Relaxed surfaces of HgSnCs2 (Cmcm)

Miller indices refer to the conventional cell with roughly a = 11.8 Å, b = 8.8 Å, c = 7.2 Å. A slab's termination, or an adsorbate's site, needn't be the most stable one. Unless it was free, the lattice is the bulk crystal's, which may come from another functional.

A (310) slab (12 Cs, 6 Hg and 6 Sn atoms), relaxed in r2SCAN with the first 8 atoms held:
24
Lattice="7.2713 0 0 0 14.1199 0 0 0 29.732" pbc="T T F"
Sn 5.454 5.775 13.974
Cs 5.454 0.434 14.282
Cs 5.454 9.841 14.269
Hg 0 3.888 14.866
Hg 3.636 3.888 14.866
Cs 1.818 7.342 15.45
Cs 1.818 12.055 15.464
Sn 1.818 2.001 15.758
Cs 1.818 11.96 8.4
Sn 5.454 13.339 10.317
Cs 5.454 8.33 10.585
Hg 3.674 11.589 11.488
Hg 7.233 11.589 11.488
Cs 1.818 0.96 11.762
Cs 1.818 5.608 11.926
Sn 1.818 9.596 12.069
Sn 5.454 12.3 17.663
Cs 5.454 2.168 17.806
Cs 5.454 6.816 17.97
Hg 0.039 10.307 18.244
Hg 3.597 10.307 18.244
Cs 1.818 13.566 19.147
Sn 1.818 8.557 19.415
Cs 5.454 9.936 21.332

A (110) slab (8 Cs, 4 Hg and 4 Sn atoms), relaxed in r2SCAN with the first 6 atoms held:
16
Lattice="7.2713 0 0 0 7.3833 0 0 0 30.2392" pbc="T T F"
Cs 5.454 6.569 12.835
Sn 1.818 1.275 13.348
Cs 5.454 2.46 15.145
Cs 1.818 4.975 15.094
Sn 5.454 6.16 16.891
Cs 1.818 0.867 17.404
Cs 5.454 0.394 8.532
Sn 5.454 3.882 10.052
Cs 1.818 5.414 10.308
Hg 0.002 2.463 11.618
Hg 3.634 2.463 11.618
Hg 3.637 4.972 18.621
Hg 7.27 4.972 18.621
Cs 5.454 2.021 19.931
Sn 1.818 3.553 20.187
Cs 1.818 7.042 21.708
